Relaxed surfaces of KBa3SiS3 (Pban)

Miller indices refer to the conventional cell with roughly a = 6.5 Å, b = 12.8 Å, c = 25.7 Å. A slab's termination, or an adsorbate's site, needn't be the most stable one. Unless it was free, the lattice is the bulk crystal's, which may come from another functional.

A (001) slab (24 Ba, 8 K, 24 S and 8 Si atoms), relaxed in r2SCAN with the first 32 atoms held:
64
Lattice="6.442 0 0 0 12.772 0 0 0 38.1797" pbc="T T F"
Ba 3.349 1.676 14.246
Ba 6.314 4.71 14.246
Ba 3.093 8.062 14.246
Ba 0.128 11.096 14.246
S 0.123 1.514 14.295
S 3.098 4.872 14.295
S 6.319 7.9 14.295
S 3.344 11.258 14.295
Ba 0.045 1.573 17.446
S 3.269 1.625 17.423
Ba 3.176 4.813 17.446
S 6.393 4.761 17.423
S 3.173 8.011 17.423
Ba 6.397 7.959 17.446
S 0.048 11.147 17.423
Ba 3.266 11.199 17.446
S 0.011 1.591 20.665
Ba 3.232 1.602 20.653
S 3.21 4.795 20.665
Ba 6.431 4.784 20.653
Ba 3.21 7.988 20.653
S 6.431 7.977 20.665
Ba 0.011 11.17 20.653
S 3.232 11.181 20.665
S 3.21 1.591 23.861
Ba 6.431 1.602 23.873
S 0.011 4.795 23.861
Ba 3.232 4.784 23.873
Ba 0.011 7.988 23.873
S 3.232 7.977 23.861
Ba 3.21 11.17 23.873
S 6.431 11.181 23.861
K 2.402 1.227 7.87
K 0.819 5.159 7.87
K 4.04 7.613 7.87
K 5.623 11.545 7.87
Si 5.647 2.329 8.677
Si 4.016 4.057 8.677
Si 0.795 8.715 8.677
Si 2.426 10.443 8.677
Si 3.993 2.36 10.451
Si 5.67 4.026 10.451
Si 2.449 8.746 10.451
Si 0.772 10.412 10.451
K 0.743 1.186 11.232
K 2.478 5.2 11.232
K 5.699 7.572 11.232
K 3.964 11.586 11.232
Ba 3.217 1.595 27.087
S 6.439 1.598 27.101
Ba 0.004 4.791 27.087
S 3.224 4.788 27.101
S 0.003 7.984 27.101
Ba 3.225 7.981 27.087
S 3.218 11.174 27.101
Ba 6.438 11.177 27.087
S 3.221 1.596 30.24
Ba 6.44 1.597 30.239
S 0 4.79 30.24
Ba 3.222 4.789 30.239
Ba 0.001 7.983 30.239
S 3.221 7.982 30.24
S 0 11.176 30.24
Ba 3.22 11.175 30.239

A (010) slab (24 Ba, 8 K, 24 S and 8 Si atoms), relaxed in r2SCAN:
64
Lattice="6.442 0 0 0 25.3974 0 0 0 26.1827" pbc="T T F"
K 3.789 1.811 7.878
K 5.874 23.586 7.878
S 3.368 4.836 8.315
Ba 3.275 7.93 8.317
Ba 0.015 11.093 8.341
S 3.236 11.127 8.331
Ba 3.206 14.305 8.341
S 6.426 14.27 8.331
Ba 6.388 17.468 8.317
S 6.295 20.561 8.315
S 0.064 7.871 8.364
S 3.157 17.526 8.364
Ba 0.13 4.733 8.502
Ba 3.091 20.664 8.502
Si 0.736 0.847 9.056
Si 2.485 24.551 9.056
Si 2.407 0.913 10.754
Si 0.814 24.484 10.754
Ba 3.116 4.675 11.424
S 3.191 7.877 11.448
S 0.03 17.521 11.448
Ba 0.105 20.722 11.424
Ba 6.415 7.9 11.518
Ba 3.216 11.094 11.48
S 6.437 11.104 11.47
Ba 0.005 14.303 11.48
S 3.226 14.293 11.47
Ba 3.248 17.497 11.518
S 6.341 4.739 11.565
S 3.322 20.658 11.565
K 5.679 1.651 11.876
K 3.984 23.747 11.876
K 2.458 1.651 14.306
K 0.763 23.747 14.306
S 3.12 4.739 14.618
S 0.101 20.658 14.618
Ba 3.194 7.9 14.665
S 6.412 7.877 14.734
S 3.216 11.104 14.712
Ba 6.437 11.094 14.702
S 0.005 14.293 14.712
Ba 3.226 14.303 14.702
Ba 0.027 17.497 14.665
S 3.251 17.521 14.734
Ba 6.337 4.675 14.759
Ba 3.326 20.722 14.759
Si 5.628 0.913 15.429
Si 4.035 24.484 15.429
Si 3.957 0.847 17.127
Si 5.706 24.551 17.127
Ba 3.351 4.733 17.68
Ba 6.312 20.664 17.68
S 3.285 7.871 17.818
Ba 3.236 11.093 17.842
Ba 6.427 14.305 17.842
S 6.378 17.526 17.818
S 0.147 4.836 17.868
Ba 0.054 7.93 17.866
S 0.015 11.127 17.852
S 3.206 14.27 17.852
Ba 3.167 17.468 17.866
S 3.074 20.561 17.868
K 0.568 1.811 18.305
K 2.653 23.586 18.305

A (021) slab (48 Ba, 16 K, 48 S and 16 Si atoms), relaxed in r2SCAN with the first 48 atoms held:
128
Lattice="6.442 0 0 0 52.3758 0 0 0 29.1531" pbc="T T F"
Si 4.003 4.959 12.083
Si 2.439 31.147 12.083
Si 5.66 3.239 12.516
Si 0.782 29.427 12.516
Ba 3.21 18.939 12.641
S 6.431 18.925 12.633
S 0.011 45.113 12.633
Ba 3.232 45.127 12.641
K 0.749 5.995 13.012
K 5.693 32.182 13.012
Ba 0.011 15.816 13.426
S 3.232 15.825 13.412
S 3.21 42.013 13.412
Ba 6.431 42.004 13.426
K 2.472 2.766 13.824
K 3.97 28.954 13.824
Ba 0.128 25.91 14.093
Ba 6.314 52.098 14.093
S 0.048 12.689 14.236
Ba 3.266 12.699 14.18
Ba 3.176 38.887 14.18
S 6.393 38.877 14.236
S 3.344 25.903 14.262
S 3.098 52.091 14.262
S 3.344 9.629 14.891
S 0.048 22.842 14.917
S 3.098 35.817 14.891
S 6.393 49.03 14.917
Ba 3.266 22.832 14.973
Ba 3.176 49.02 14.973
Ba 0.128 9.621 15.06
Ba 6.314 35.809 15.06
K 3.97 6.577 15.329
K 2.472 32.765 15.329
Ba 0.011 19.715 15.727
S 3.232 19.706 15.741
S 3.21 45.894 15.741
Ba 6.431 45.903 15.727
K 5.693 3.349 16.141
K 0.749 29.537 16.141
Ba 3.21 16.593 16.512
S 6.431 16.607 16.52
S 0.011 42.795 16.52
Ba 3.232 42.781 16.512
Si 0.782 6.105 16.638
Si 5.66 32.293 16.638
Si 2.439 4.384 17.07
Si 4.003 30.572 17.07
Ba 6.412 24.062 8.07
S 3.203 24.195 8.115
Ba 0.03 50.25 8.07
S 3.239 50.383 8.115
S 6.434 21.15 8.791
Ba 3.209 21.194 8.849
S 0.008 47.337 8.791
Ba 3.233 47.382 8.849
K 2.319 5.176 9.325
K 4.123 31.364 9.325
Ba 0.016 18.092 9.602
S 3.24 18.096 9.602
S 3.202 44.284 9.602
Ba 6.426 44.28 9.602
K 0.652 1.735 9.985
K 5.79 27.923 9.985
Si 5.611 4.483 10.401
S 0.061 15.034 10.379
Ba 3.278 15.034 10.374
Si 0.831 30.671 10.401
Ba 3.164 41.222 10.374
S 6.381 41.222 10.379
Si 3.938 2.814 10.904
Si 2.504 29.002 10.904
S 6.34 25.027 10.959
Ba 3.099 25.227 11.047
S 0.102 51.215 10.959
Ba 3.343 51.415 11.047
S 3.363 11.929 11.102
S 3.079 38.117 11.102
Ba 0.134 11.948 11.174
Ba 6.308 38.136 11.174
Ba 3.494 8.925 11.917
Ba 6.407 22.013 11.865
S 3.181 22.058 11.854
Ba 2.948 35.112 11.917
Ba 0.035 48.201 11.865
S 3.261 48.246 11.854
S 0.262 8.977 12.039
S 6.18 35.164 12.039
S 6.18 0.367 17.114
S 0.262 26.555 17.114
Ba 2.948 0.419 17.236
Ba 3.494 26.607 17.236
S 3.181 13.474 17.299
Ba 6.407 13.518 17.288
Ba 0.035 39.706 17.288
S 3.261 39.662 17.299
Ba 0.134 23.583 17.979
Ba 6.308 49.771 17.979
Ba 3.099 10.304 18.106
S 3.363 23.603 18.051
Ba 3.343 36.492 18.106
S 3.079 49.79 18.051
Si 2.504 6.529 18.249
S 6.34 10.504 18.194
Si 3.938 32.717 18.249
S 0.102 36.692 18.194
Si 0.831 4.861 18.752
S 0.061 20.497 18.774
Ba 3.278 20.497 18.78
Si 5.611 31.048 18.752
Ba 3.164 46.685 18.78
S 6.381 46.685 18.774
K 5.79 7.609 19.168
K 0.652 33.797 19.168
Ba 0.016 17.44 19.551
S 3.24 17.435 19.551
S 3.202 43.623 19.551
Ba 6.426 43.627 19.551
K 4.123 4.167 19.828
K 2.319 30.355 19.828
Ba 3.209 14.338 20.304
Ba 3.233 40.526 20.304
S 6.434 14.382 20.362
S 0.008 40.57 20.362
S 3.203 11.336 21.038
S 3.239 37.524 21.038
Ba 6.412 11.469 21.083
Ba 0.03 37.657 21.083

A (100) slab (48 Ba, 16 K, 48 S and 16 Si atoms), relaxed in r2SCAN:
128
Lattice="12.772 0 0 0 25.3974 0 0 0 27.0276" pbc="T T F"
Si 8.911 0.831 7.641
Si 10.247 24.566 7.641
K 5.128 1.823 7.702
K 1.258 23.574 7.702
S 4.942 4.816 8.64
Ba 8.144 4.871 8.645
Ba 11.014 20.527 8.645
S 1.444 20.582 8.64
Ba 4.825 7.928 8.701
S 8.057 7.931 8.696
S 4.803 11.129 8.746
Ba 8 11.119 8.738
S 1.583 14.268 8.746
Ba 11.158 14.279 8.738
Ba 1.561 17.469 8.701
S 11.101 17.466 8.696
S 1.66 7.847 8.804
Ba 11.261 7.902 8.809
Ba 1.612 11.084 8.765
S 11.198 11.101 8.772
Ba 4.774 14.313 8.765
S 7.96 14.297 8.772
Ba 7.897 17.495 8.809
S 4.726 17.55 8.804
Ba 1.708 4.686 8.934
Ba 4.678 20.712 8.934
S 11.311 4.794 8.953
S 7.847 20.603 8.953
K 11.753 1.719 9.163
K 7.405 23.679 9.163
Si 2.334 0.876 9.293
Si 4.052 24.521 9.293
Si 4.037 0.892 10.959
K 7.659 1.625 11.011
K 11.499 23.772 11.011
Si 2.349 24.506 10.959
S 7.929 4.714 11.73
S 11.229 20.683 11.73
Ba 4.752 4.644 11.758
S 4.78 7.854 11.838
S 1.606 17.544 11.838
Ba 1.634 20.753 11.758
Ba 7.976 7.89 11.873
S 11.164 7.855 11.949
S 1.597 11.09 11.898
Ba 4.789 11.09 11.897
S 7.981 11.103 11.874
Ba 11.176 11.085 11.921
Ba 1.597 14.308 11.897
S 4.789 14.307 11.898
Ba 7.982 14.312 11.921
S 11.177 14.294 11.874
S 7.994 17.542 11.949
Ba 11.182 17.508 11.873
S 1.544 4.692 12.027
Ba 1.59 7.865 11.966
Ba 4.796 17.533 11.966
S 4.842 20.705 12.027
Ba 11.109 4.626 12.052
Ba 8.049 20.772 12.052
K 1.229 1.612 12.626
K 5.157 23.785 12.626
Si 10.431 0.888 12.686
Si 8.727 24.51 12.686
Si 8.727 0.888 14.342
Si 10.431 24.51 14.342
K 5.157 1.612 14.402
K 1.229 23.785 14.402
Ba 8.049 4.626 14.976
S 4.842 4.692 15
S 1.544 20.705 15
Ba 11.109 20.772 14.976
Ba 4.796 7.865 15.062
S 7.994 7.855 15.078
Ba 1.597 11.09 15.131
S 4.789 11.09 15.129
Ba 7.982 11.085 15.107
S 1.597 14.307 15.129
Ba 4.789 14.308 15.131
Ba 11.176 14.312 15.107
Ba 1.59 17.533 15.062
S 11.164 17.542 15.078
S 1.606 7.854 15.19
Ba 11.182 7.89 15.155
S 11.177 11.103 15.153
S 7.981 14.294 15.153
S 4.78 17.544 15.19
Ba 7.976 17.508 15.155
Ba 1.634 4.644 15.27
S 11.229 4.714 15.298
S 7.929 20.683 15.298
Ba 4.752 20.753 15.27
K 11.499 1.625 16.017
K 7.659 23.772 16.017
Si 2.349 0.892 16.069
Si 4.037 24.506 16.069
Si 4.052 0.876 17.735
Si 2.334 24.521 17.735
K 7.405 1.719 17.864
K 11.753 23.679 17.864
Ba 4.678 4.686 18.094
S 7.847 4.794 18.075
S 11.311 20.603 18.075
Ba 1.708 20.712 18.094
S 4.726 7.847 18.223
Ba 7.897 7.902 18.219
Ba 11.261 17.495 18.219
S 1.66 17.55 18.223
Ba 1.561 7.928 18.327
S 11.101 7.931 18.332
S 1.583 11.129 18.282
Ba 4.774 11.084 18.262
S 7.96 11.101 18.256
Ba 11.158 11.119 18.29
Ba 1.612 14.313 18.262
S 4.803 14.268 18.282
Ba 8 14.279 18.29
S 11.198 14.297 18.256
Ba 4.825 17.469 18.327
S 8.057 17.466 18.332
S 1.444 4.816 18.388
Ba 11.014 4.871 18.383
Ba 8.144 20.527 18.383
S 4.942 20.582 18.388
K 1.258 1.823 19.325
K 5.128 23.574 19.325
Si 10.247 0.831 19.386
Si 8.911 24.566 19.386
